Relaxed structures: amorphous SiO2/HfO2 with an oxide layer of 75% Zr and 25% Li

Each slab has the added oxide between SiO2 below and HfO2 above. Learned potentials melted, quenched and relaxed it. DFT then relaxed only its middle, for up to 12 steps.

A slab (Hf24Li2O109Si24Zr6), relaxed in r2SCAN:
165
Lattice="10.5 0 0 0 10.5 0 0 0 29" pbc="T T F"
O 9.453 3.037 5.442
O 6.88 1.986 5.453
O 0.9 5.006 5.546
O 8.8 5.603 5.667
O 7.811 8.13 5.688
O 8.746 0.333 5.826
O 3.539 5.602 5.844
O 6.226 5.941 5.946
Si 8.409 1.913 6.029
O 4.389 0.881 6.105
Si 9.922 4.499 6.062
O 1.839 7.519 6.057
O 4.967 3.49 6.152
Si 2.026 5.938 6.31
Si 7.684 6.596 6.289
Si 5.539 1.998 6.375
O 10.185 8.838 6.375
Si 8.664 9.329 6.436
O 2.057 10.131 6.357
Si 4.941 5.082 6.462
Si 1.22 8.806 6.799
Si 3.386 0.126 7.147
O 8.416 2.32 7.6
O 10.035 4.465 7.691
O 3.985 9.291 7.832
O 5.978 1.661 7.921
O 1.813 5.718 7.911
O 7.998 6.759 7.904
O 8.048 9.364 7.956
O 4.933 5.23 8.066
O 3.024 1.074 8.39
O 1.264 8.725 8.421
O 1.68 3.224 8.488
Si 0.859 4.606 8.605
O 5.887 7.891 8.615
Si 7.259 2.281 8.715
Si 7.469 8.053 8.756
Si 4.512 8.521 9.134
Li 8.766 5.372 9.169
Si 2.764 2.349 9.32
O 6.768 3.781 9.27
Si 5.206 4.369 9.404
O 4.144 3.17 9.508
O 3.579 7.256 9.51
O 7.684 1.38 9.953
O 0.137 4.975 10.01
Si 0.871 8.957 10.008
O 8.082 7.858 10.239
O 10.206 9.976 10.162
O 4.701 9.431 10.429
O 0.539 7.442 10.526
O 2.107 2.002 10.739
O 4.98 5.361 10.676
Si 3.715 6.389 10.882
O 2.187 9.359 10.951
O 2.358 5.555 11.114
Li 10.079 0.828 11.222
Si 0.78 6.011 11.171
Si 7.096 0.954 11.416
O 5.525 1.399 11.506
Si 3.621 9.084 11.62
O 7.199 9.865 11.598
Si 7.916 8.424 11.802
O 3.851 7.516 12.046
Si 1.897 2.098 12.36
O 8.012 1.751 12.469
O 7.015 7.305 12.519
O 0.046 5.852 12.557
O 0.806 0.929 12.703
Si 4.657 1.05 12.845
O 9.168 8.694 12.842
O 4.052 10.037 12.839
O 1.235 3.453 12.865
O 3.381 2.007 13.017
O 8.314 4.558 13.674
O 5.769 1.165 14.013
Zr 10.391 4.407 13.985
O 5.804 3.923 14.08
Hf 7.456 2.726 14.18
Zr 7.07 6.115 14.159
Zr 10.381 0.729 14.496
Si 9.03 8.769 14.511
O 9.5 2.542 14.642
O 5.168 6.425 14.719
O 8.367 10.241 14.831
O 8.323 7.438 15.057
O 0.022 9.068 15.184
O 2.845 8.69 15.409
O 1.364 1.174 15.526
O 0.69 5.114 15.572
Zr 4.86 4.484 15.748
Zr 5.957 0.31 15.904
O 7.056 2.097 16.098
O 6.943 5.165 16.096
Hf 4.352 7.665 16.119
O 6.051 8.828 16.208
O 3.136 3.477 16.34
O 3.399 5.89 16.302
O 4.193 0.781 16.504
Zr 1.508 8.744 16.799
Hf 2.515 1.726 17.129
Hf 1.798 5.067 17.223
O 0.758 6.984 17.584
O 0.925 3.302 17.735
O 5.579 3.712 17.684
O 5.63 6.893 17.727
O 6.818 0.131 17.813
O 1.243 10.474 17.812
O 3.294 8.07 17.958
Hf 6.998 5.301 18.061
Hf 7.054 8.628 18.133
Hf 7.201 2.075 18.203
O 8.324 3.878 18.498
O 8.215 6.807 18.519
O 9.014 9.104 18.61
O 9.019 1.505 18.787
O 3.227 2.141 18.93
O 3.272 5.263 18.971
Hf 10.069 7.164 19.248
Hf 10.338 0.016 19.308
Hf 10.147 3.322 19.262
Hf 4.383 6.983 19.336
Hf 4.426 3.526 19.402
O 0.317 5.275 19.648
O 5.925 8.516 19.718
O 6.021 2.144 19.765
O 5.813 5.346 19.801
O 0.727 8.705 19.844
O 0.729 1.758 19.902
O 9.932 0.029 21.447
O 9.931 3.525 21.443
O 4.682 7.03 21.45
O 9.93 7.028 21.443
O 4.683 0.032 21.45
O 4.682 3.529 21.451
O 1.962 0.028 21.641
O 7.212 0.034 21.645
O 1.962 3.531 21.638
O 7.211 3.532 21.644
O 1.961 7.029 21.643
O 7.211 7.033 21.65
Hf 0.847 1.779 21.924
Hf 6.096 1.782 21.934
Hf 0.849 5.278 21.925
Hf 6.099 5.282 21.935
Hf 0.849 8.779 21.926
Hf 6.1 8.783 21.933
Hf 3.435 0.029 23.033
Hf 8.686 0.031 23.033
Hf 3.433 3.529 23.034
Hf 8.687 3.529 23.031
Hf 3.435 7.028 23.035
Hf 8.689 7.029 23.034
O 2.29 1.782 23.45
O 4.732 1.779 23.41
O 9.984 1.78 23.403
O 4.733 5.281 23.409
O 9.985 5.277 23.4
O 4.733 8.779 23.406
O 9.985 8.774 23.402
O 7.541 1.783 23.458
O 2.29 5.279 23.455
O 7.543 5.28 23.461
O 2.29 8.78 23.456
O 7.543 8.786 23.46

A slab (Hf24Li2O109Si24Zr6), relaxed in r2SCAN:
165
Lattice="10.5 0 0 0 10.5 0 0 0 29" pbc="T T F"
O 8.882 0.385 5.104
O 0.942 1.291 5.197
O 3.593 0.827 5.331
O 0.524 9.231 5.326
O 6.196 0.616 5.416
O 0.556 6.672 5.558
Si 10.387 0.167 5.683
O 2.601 3.229 5.839
Si 7.65 1.052 5.949
Si 2.325 1.642 5.94
O 7.774 2.646 5.896
O 9.667 4.363 6.055
O 2.803 8.039 6.062
O 5.389 7.23 6.246
Si 1.197 8.036 6.179
Si 4.857 0.524 6.314
O 7.023 5.058 6.319
Si 0.125 5.529 6.624
Si 8.195 3.984 6.676
O 4.294 5.002 6.65
Si 5.708 5.776 6.907
Si 4.173 8.086 6.923
O 4.696 9.592 7.015
Si 2.924 4.26 7.054
O 10.269 0.291 7.294
O 1.544 5.079 7.284
O 7.701 0.554 7.501
O 2.305 1.253 7.543
O 4.858 1.587 7.572
O 9.619 6.216 7.718
O 0.794 8.129 7.776
O 8.791 8.791 8.198
Si 8.999 10.402 8.204
O 8.339 3.732 8.272
Si 3.509 1.893 8.449
O 3.883 7.493 8.417
O 3.242 3.494 8.459
O 5.988 5.991 8.495
Si 9.894 7.629 8.454
Si 4.843 6.698 9.447
O 8.979 0.238 9.797
O 3.844 1.251 9.891
Si 8.293 4.014 9.891
O 10.246 7.469 10.028
O 6.571 1.357 10.065
O 9.41 5.09 10.331
O 4.194 5.574 10.379
O 5.261 7.927 10.436
O 6.835 4.36 10.473
O 8.811 2.659 10.61
Si 8.071 1.252 10.724
Si 5.174 1.149 10.841
Si 10.234 6.232 11.089
O 2.892 9.313 11.22
Si 4.426 8.81 11.503
Zr 5.204 4.39 11.624
O 1.19 5.75 11.639
O 5.309 10.203 11.589
O 4.967 2.306 11.94
Li 8.577 9.412 11.916
O 7.981 0.672 12.226
O 1.051 0.842 12.237
O 9.364 6.843 12.313
O 3.179 3.861 12.472
Si 2.093 10.075 12.461
O 0.575 3.47 12.567
Si 1.74 4.607 12.695
O 4.631 8.217 12.984
O 1.164 8.863 13.042
O 5.565 5.502 13.157
Si 0.585 2.025 13.298
O 7.629 8.497 13.323
O 3.26 0.185 13.402
O 7.208 3.43 13.359
Si 8.693 7.353 13.667
Hf 3.879 2.13 13.88
O 5.682 1.089 14.022
Zr 5.827 9.607 13.996
O 9.721 1.808 14.103
Li 4.403 6.696 14.051
Zr 7.718 1.734 14.193
O 1.911 5.229 14.195
O 1.788 2.204 14.431
O 8.162 6.148 14.615
Si 0.928 8.707 14.649
O 9.967 7.809 14.715
Zr 6.486 4.689 14.78
O 4.634 3.641 15.066
O 0.712 10.184 15.217
O 2.192 7.967 15.314
O 7.353 10.239 15.383
O 5.429 6.27 15.738
O 4.946 9.141 15.72
O 3.738 1.451 15.929
O 7 2.804 15.88
Zr 2.042 4.796 16.14
Hf 1.739 1.047 16.268
O 0.175 5.094 16.442
Hf 9.306 6.5 16.392
Zr 5.261 2.509 16.895
Hf 3.385 8.276 16.959
O 7.789 5.169 17.113
Hf 6.569 9.583 17.091
O 1.919 3.025 17.16
O 7.766 7.731 17.248
O 2.421 9.943 17.33
O 2.604 6.341 17.357
O 10.476 7.682 17.496
Hf 5.966 6.203 17.627
O 5.906 0.806 17.746
O 0.341 0.924 17.8
O 5.215 4.33 17.833
O 5.203 8.08 17.974
O 8.179 9.944 18.593
O 9.788 3.187 18.764
Hf 8.321 4.535 19.011
Hf 1.25 6.636 19.028
Hf 1.263 2.741 19.132
Hf 8.84 7.984 19.076
O 2.634 8.233 19.117
Hf 8.91 1.298 19.173
O 9.733 5.998 19.165
Hf 1.346 10.054 19.161
O 2.651 1.221 19.276
O 7.311 2.78 19.441
O 1.983 4.684 19.383
O 7.102 6.354 19.432
O 0.124 8.498 19.808
O 0.094 1.072 20.16
O 4.516 2.951 20.546
O 4.493 6.394 20.503
O 4.62 9.921 20.486
O 7.948 0.944 20.988
O 7.924 8.287 20.953
Hf 3.582 1.173 21.125
O 2.063 2.899 21.143
O 7.942 4.647 21.051
Hf 3.455 4.665 21.055
O 2.011 6.547 21.085
Hf 3.562 8.179 21.093
O 2.159 9.912 21.134
Hf 6.447 2.92 21.397
Hf 6.446 6.423 21.396
Hf 6.447 9.921 21.399
O 5.557 1.171 22.022
O 5.558 4.671 22.014
O 5.556 8.171 22.023
O 10.032 2.911 22.053
O 10.031 6.416 22.055
O 10.031 9.915 22.064
Hf 8.969 1.169 22.769
Hf 8.97 4.669 22.756
Hf 8.969 8.169 22.765
O 2.609 1.167 22.942
O 2.611 4.671 22.941
Hf 1.283 2.916 22.989
Hf 1.284 6.417 22.991
O 2.613 8.169 22.953
Hf 1.284 9.915 22.995
O 7.755 2.918 23.116
O 7.753 6.413 23.111
O 7.752 9.915 23.122
O 0.243 1.169 23.838
O 0.244 4.664 23.829
O 0.242 8.163 23.836

A slab (Hf24Li2O109Si24Zr6), relaxed in r2SCAN:
165
Lattice="10.5 0 0 0 10.5 0 0 0 29" pbc="T T F"
O 8.595 2.858 5.417
O 0.786 3.398 5.593
O 10.207 0.818 5.681
O 5.875 2.416 5.738
O 2.65 5.409 5.755
O 3.262 2.797 5.891
Si 10.053 2.413 6.019
O 3.583 8.041 5.965
O 1.741 9.798 5.957
O 4.184 0.282 6.177
Si 7.246 3.088 6.318
Si 2.167 3.931 6.296
Si 4.482 1.883 6.422
O 9.866 8.601 6.375
O 5.073 6.066 6.529
Si 0.245 10.005 6.491
O 7.181 4.684 6.6
Si 3.532 6.531 6.569
O 7.477 7.368 6.566
Si 3.209 9.513 6.552
Si 6.567 6.095 7.103
Si 8.673 8.107 7.399
O 10.048 2.59 7.629
O 7.49 2.323 7.727
O 2.063 4.099 7.93
O 4.572 2.184 8.011
O 2.935 6.519 8.089
O 0.291 10.341 8.081
O 3.147 9.309 8.155
O 8.343 9.506 8.194
Si 8.811 2.454 8.649
O 6.499 6.269 8.724
O 8.938 7.068 8.668
Si 2.335 5.307 9.001
Si 9.527 10.202 9.091
Si 4.137 1.747 9.517
O 8.768 3.782 9.517
O 8.998 1.157 9.564
Si 3.792 9.462 9.616
O 4.769 0.263 9.663
Si 7.762 6.775 9.734
Li 4.868 6.326 9.814
O 4.773 8.197 9.818
O 2.599 1.586 10.005
O 3.634 4.995 9.985
O 1.121 5.547 10.02
O 7.282 8.128 10.445
O 9.856 9.415 10.433
O 4.681 2.777 10.669
O 2.707 9.501 10.815
O 8.139 5.747 10.907
Si 8.696 4.233 11.051
Si 5.804 8.207 11.122
Si 3.813 4 11.316
Si 1.059 4.936 11.557
O 2.218 3.791 11.701
O 5.462 6.766 11.741
Zr 2.395 0.642 11.843
O 10.14 4.223 11.761
O 7.775 3.249 11.889
O 5.563 9.508 11.98
Si 9.831 9.761 12.032
O 0.548 0.35 12.245
O 4.57 4.537 12.602
O 1.222 6.129 12.614
O 10.182 8.315 12.668
O 8.499 10.349 12.672
O 6.442 1.47 13.354
Si 7.361 2.763 13.376
Si 0.526 7.267 13.547
O 7.118 7.89 13.648
Zr 6.638 9.976 13.595
O 3.207 10.322 13.568
Zr 5.457 6.408 13.795
O 3.68 2.47 13.886
O 6.46 3.999 13.983
O 4.306 7.954 14.217
O 1.723 8.068 14.249
Si 4.75 3.692 14.315
O 8.628 2.609 14.403
Si 3.057 8.934 14.481
O 9.976 6.662 14.617
O 4.344 5.147 14.915
O 8.051 9.721 15.23
Zr 8.32 7.699 15.258
Zr 3.911 1.089 15.446
Li 7.8 4.487 15.387
O 5.503 10.229 15.357
Zr 9.073 0.918 15.516
O 6.861 6.257 15.494
O 0.169 10.266 15.513
O 5.196 2.753 15.697
O 2.885 9.713 15.906
O 2.388 1.561 16.946
O 7.514 1.125 17.035
Hf 1.082 9.534 17.143
O 10.045 1.53 17.222
O 7.454 4.392 17.211
O 10.109 7.924 17.162
O 7.497 8.079 17.165
O 2.172 4.598 17.323
O 2.14 7.802 17.262
O 4.998 8.021 17.335
O 4.899 1.002 17.425
O 10.169 4.571 17.352
Hf 6.133 9.786 17.437
O 5.002 4.618 17.524
Hf 6.218 6.268 17.548
Hf 6.121 2.849 17.595
Hf 1.021 2.943 17.721
Hf 0.962 6.236 17.748
O 2.4 9.888 18.73
Hf 8.79 1.092 18.82
Hf 8.762 4.509 18.813
Hf 3.575 8.059 18.797
Hf 8.835 8.134 18.79
Hf 3.488 1.09 18.863
Hf 3.551 4.608 18.881
O 7.68 6.303 18.938
O 7.624 9.866 18.911
O 10.189 9.828 19.046
O 7.63 2.751 19.089
O 2.364 2.819 19.209
O 2.387 6.306 19.201
O 4.914 9.788 19.242
O 4.905 2.79 19.272
O 10.192 2.847 19.328
O 4.916 6.377 19.289
O 10.173 6.362 19.301
O 3.784 1.077 20.946
O 9.034 1.083 20.94
O 3.78 4.58 20.943
O 9.028 4.582 20.941
O 3.782 8.08 20.946
O 9.031 8.074 20.943
O 1.059 1.075 21.142
O 6.311 1.077 21.132
O 1.057 4.577 21.146
O 6.307 4.577 21.134
O 1.059 8.07 21.144
O 6.309 8.077 21.134
Hf 5.193 2.826 21.424
Hf 10.445 2.826 21.427
Hf 5.193 6.327 21.423
Hf 10.443 6.324 21.433
Hf 5.193 9.827 21.427
Hf 10.446 9.824 21.427
Hf 2.53 1.074 22.531
Hf 7.78 1.077 22.523
Hf 2.531 4.574 22.532
Hf 7.777 4.576 22.524
Hf 2.531 8.073 22.533
Hf 7.778 8.075 22.525
O 3.824 2.826 22.897
O 9.072 2.829 22.896
O 3.827 6.327 22.9
O 6.631 6.327 22.949
O 9.072 6.325 22.905
O 3.824 9.829 22.903
O 9.072 9.829 22.893
O 1.382 2.825 22.958
O 6.63 2.826 22.95
O 1.384 6.324 22.964
O 1.382 9.823 22.956
O 6.632 9.827 22.951

A slab (Hf24Li2O109Si24Zr6), relaxed in r2SCAN:
165
Lattice="10.5 0 0 0 10.5 0 0 0 29" pbc="T T F"
O 2.804 2.815 5.431
O 8.186 3.61 5.412
O 4.209 0.537 5.642
O 5.684 2.677 5.578
O 9.304 6.249 5.668
O 7.726 0.898 5.796
O 0.268 4.088 5.752
O 0.856 7.983 5.853
Si 4.201 2.12 6.004
Si 7.235 2.443 6.087
Si 9.264 4.665 6.085
O 8.827 8.846 6.095
O 6.186 9.282 6.074
O 3.549 8.567 6.162
Si 1.425 3.113 6.322
Si 9.853 7.605 6.405
Si 4.667 9.713 6.462
Si 7.643 9.903 6.488
O 0.707 1.694 6.716
Si 2.077 8.446 6.837
O 1.689 9.894 7.442
O 4.124 2.274 7.61
O 8.797 4.752 7.64
O 7.365 2.613 7.709
O 1.978 3.761 7.708
Si 0.971 0.713 7.999
O 10.065 7.369 8.031
O 2.145 7.383 8.07
O 4.688 10.034 8.051
O 7.71 10.076 8.098
Si 2.926 2.761 8.577
Si 7.881 3.848 8.627
O 5.177 7.364 8.621
O 10.11 0.345 8.762
O 1.993 1.491 9.007
Si 0.854 7.152 9.034
Si 5.281 8.847 8.982
Li 5.231 5.608 9.179
O 0.803 5.547 9.369
Si 8.649 10.469 9.37
O 6.899 4.728 9.515
O 9.28 3.439 9.562
O 3.498 3.562 9.839
Si 10.42 4.469 10.225
O 8.57 9.084 10.211
O 5.954 9.39 10.281
O 7.958 1.083 10.36
O 0.665 7.98 10.402
O 1.094 3.555 10.997
O 9.511 5.345 11.2
Si 7.259 8.86 11.164
Si 2.735 3.587 11.302
Zr 7.566 5.454 11.512
O 7.042 7.345 11.54
Si 7.737 0.985 12.013
O 3.203 4.989 11.957
Si 0.625 8.243 12.041
O 6.1 4.312 12.084
O 3.174 2.336 12.171
O 3.742 7.512 12.209
O 1.874 9.274 12.2
O 7.297 9.942 12.344
O 4.354 10.077 12.528
O 9.283 1.111 12.591
Li 0.304 2.407 12.551
O 6.594 1.875 12.706
O 9.81 9.013 12.668
O 0.808 6.896 12.902
Si 3.295 8.934 12.893
Si 3.801 6.086 12.954
Zr 4.599 1.349 13.345
O 8.149 5.091 13.523
O 0.022 3.791 13.716
O 5.287 6.049 13.651
Si 9.654 10.341 13.655
Zr 6.293 4.127 14.047
O 0.611 0.043 14.272
O 3.02 6.035 14.405
O 4.543 3.231 14.472
Si 9.165 4.152 14.468
O 3.162 8.761 14.512
O 3.152 1.082 14.68
Zr 0.912 6.016 14.731
O 8.543 0.029 14.798
O 8.021 3.037 14.908
O 5.751 0.641 15.242
Hf 4.71 6.802 15.566
Hf 1.988 10.156 15.606
Zr 2.838 2.942 15.73
O 9.68 5.121 15.676
O 5.625 8.476 15.829
O 6.007 5.235 15.912
O 0.963 7.514 15.944
O 1.64 4.509 16.05
Zr 7.673 1.236 16.209
O 1.508 1.611 16.355
Si 5.385 9.988 16.368
O 3.86 10.049 17.029
O 0.828 9.839 17.252
O 6.781 2.837 17.448
O 3.962 3.089 17.382
O 4.231 6.261 17.409
O 8.945 0.326 17.507
O 9.446 2.889 17.497
O 6.52 10.383 17.452
Hf 5.573 4.409 17.733
Hf 0.084 4.677 17.676
O 9.464 6.528 17.703
Hf 0.318 1.281 18.016
Hf 0.485 7.927 17.959
O 1.459 6.08 18.427
O 1.307 3.242 18.523
O 7.032 4.931 19.007
O 2.146 8.389 19.002
O 2.01 0.902 19.122
O 7.18 8.248 19.094
Hf 3.469 9.974 19.142
Hf 3.081 2.722 19.237
Hf 8.167 2.956 19.164
Hf 3.268 6.637 19.165
Hf 8.23 6.643 19.242
Hf 7.96 10.123 19.174
O 4.221 4.651 19.518
O 4.429 1.226 19.643
O 7.154 1.327 19.643
O 9.597 4.665 19.571
O 9.745 8.311 19.58
O 9.709 1.325 19.702
O 4.493 8.237 19.656
O 3.268 2.99 21.278
O 8.519 2.998 21.281
O 3.273 6.496 21.277
O 8.521 6.495 21.282
O 3.272 10.002 21.281
O 8.523 9.995 21.282
O 0.547 2.996 21.477
O 5.797 2.993 21.475
O 0.549 6.494 21.471
O 5.799 6.496 21.478
O 0.549 9.995 21.479
O 5.801 9.996 21.472
Hf 4.682 1.244 21.765
Hf 9.935 1.245 21.765
Hf 4.686 4.744 21.761
Hf 9.933 4.745 21.765
Hf 4.687 8.246 21.763
Hf 9.935 8.244 21.765
Hf 2.02 2.994 22.864
Hf 7.268 2.994 22.865
Hf 2.021 6.493 22.86
Hf 7.272 6.494 22.868
Hf 2.021 9.995 22.866
Hf 7.27 9.995 22.865
O 3.314 1.246 23.241
O 8.562 1.247 23.236
O 3.315 4.744 23.231
O 8.564 4.747 23.24
O 3.315 8.247 23.233
O 8.565 8.245 23.238
O 0.872 1.246 23.293
O 6.121 1.244 23.291
O 0.874 4.747 23.29
O 6.123 4.745 23.29
O 0.874 8.242 23.291
O 6.124 8.248 23.293

A slab (Hf24Li2O109Si24Zr6), relaxed in r2SCAN:
165
Lattice="10.5 0 0 0 10.5 0 0 0 29" pbc="T T F"
O 7.322 1.73 5.351
O 6.641 9.567 5.431
O 9.236 10.458 5.46
O 7.495 7.1 5.617
O 0.609 8.67 5.576
O 7.77 4.581 5.669
O 1.306 0.767 5.819
Si 7.697 0.242 5.903
O 10.034 6.24 5.882
O 4.83 7.526 6.018
O 2.22 6.694 6.076
Si 0.179 10.134 6.114
Si 6.352 8.117 6.163
O 3.028 2.708 6.29
Si 7.357 3.101 6.257
Si 8.454 5.959 6.259
O 4.219 4.967 6.379
Si 0.727 7.261 6.377
Si 3.73 6.478 6.643
O 5.844 3.1 6.875
Si 1.938 1.7 6.991
Si 4.263 3.494 7.046
O 8.655 2.882 7.186
O 7.672 0.173 7.537
O 6.643 8.289 7.745
O 0.143 10.117 7.744
O 0.671 2.4 7.792
O 8.443 6.073 7.892
O 0.541 7.594 7.977
O 2.887 0.908 8.078
O 3.634 6.554 8.241
Si 9.725 2.888 8.373
Si 7.491 9.409 8.546
O 3.903 3.24 8.638
Si 0.024 8.908 8.825
O 10.012 4.357 9.008
O 8.905 8.719 8.956
Si 3.592 1.782 9.348
Si 9.182 5.716 9.326
O 9.114 1.924 9.541
Li 6.448 7.445 9.734
Si 3.942 6.322 9.808
O 4.798 0.864 9.862
O 6.691 9.477 9.924
O 5.237 5.307 9.976
O 7.814 5.828 10.239
O 10.331 6.481 10.22
O 0.515 9.332 10.267
O 4.557 7.715 10.352
O 7.064 3.351 10.521
O 2.537 5.807 10.468
O 2.811 2.285 10.696
Si 6.584 4.882 10.807
Si 8.438 2.547 10.883
Zr 4.815 9.657 10.934
Si 1.138 6.242 11.205
O 2.816 9.841 11.195
O 9.54 3.615 11.399
Si 1.425 9.207 11.651
O 1.458 7.616 11.949
Li 9.133 10.175 11.881
O 8.264 1.443 12.029
Si 2.913 2.56 12.303
O 6.418 5.221 12.35
O 0.712 5.225 12.4
Si 0.104 3.74 12.602
O 5.914 9.326 12.565
O 1.329 2.725 12.708
O 3.841 3.808 12.792
O 0.424 9.812 12.809
O 3.447 1.296 13.161
O 3.183 8.944 13.606
O 8.314 9.988 13.709
O 9.615 3.439 13.877
Zr 5.15 4.903 13.897
Si 6.686 9.665 13.915
Zr 8.139 1.566 14.131
O 4.174 6.556 14.231
O 6.819 3.239 14.317
O 6.118 0.643 14.385
Hf 3.387 0.118 14.723
Si 3.378 7.832 14.737
Zr 10.393 9.758 14.846
O 6.853 5.839 15.041
O 6.637 8.548 15.036
Zr 8.413 4.592 15.052
O 9.789 1.087 15.262
O 1.944 7.384 15.408
O 1.622 10.376 15.428
O 4.826 4.229 15.85
O 9.338 6.146 15.754
Zr 5.744 2.342 15.942
O 4.075 8.818 15.893
O 7.608 1.615 16.212
Hf 7.619 7.306 16.175
O 9.19 8.736 16.232
O 4.049 1.267 16.273
O 1.35 5.055 16.644
Si 1.888 6.548 16.814
O 8.647 3.854 16.863
Hf 9.335 1.677 17.373
O 3.39 6.649 17.513
O 6.097 7.18 17.558
Hf 10.117 5.107 17.716
O 0.695 7.149 17.745
O 0.247 3.035 17.838
O 5.404 2.86 17.869
Hf 4.579 4.778 17.938
Hf 4.481 8.525 17.905
O 5.649 10.219 17.874
O 10.488 10.415 17.874
O 8.575 6.583 18.217
Hf 9.763 8.494 18.277
Hf 4.222 1.218 18.399
O 3.052 9.768 18.531
O 8.16 1.208 18.842
O 3.044 4.088 18.763
O 8.024 8.779 19.288
O 2.604 1.6 19.406
Hf 1.369 3.269 19.522
O 5.641 5.373 19.54
Hf 6.905 6.955 19.488
Hf 1.326 10.47 19.506
Hf 6.874 10.456 19.515
O 0.129 4.908 19.682
O 5.464 8.427 19.823
O 0.293 8.762 19.936
O 5.381 1.275 19.976
O 0.209 1.577 20.015
O 1.439 3.32 21.594
O 6.687 3.325 21.587
O 1.441 6.826 21.593
O 6.689 6.822 21.585
O 1.44 10.322 21.598
O 6.689 10.322 21.587
O 4.158 3.323 21.779
O 9.413 3.324 21.787
O 4.163 6.824 21.787
O 9.411 6.826 21.782
O 4.162 10.326 21.78
O 9.415 10.323 21.788
Hf 0.03 1.574 22.079
Hf 5.278 1.575 22.067
Hf 0.026 5.076 22.073
Hf 5.276 5.073 22.069
Hf 0.03 8.574 22.078
Hf 5.278 8.575 22.067
Hf 2.692 3.322 23.177
Hf 7.939 3.323 23.174
Hf 2.692 6.823 23.178
Hf 7.939 6.823 23.172
Hf 2.696 10.323 23.179
Hf 7.942 10.322 23.173
O 6.646 1.576 23.541
O 1.394 5.078 23.545
O 6.642 5.074 23.544
O 6.646 8.575 23.541
O 1.397 1.575 23.555
O 3.841 1.574 23.596
O 9.087 1.573 23.6
O 3.836 5.069 23.598
O 9.084 5.076 23.597
O 1.4 8.572 23.553
O 3.842 8.577 23.596
O 9.088 8.571 23.6
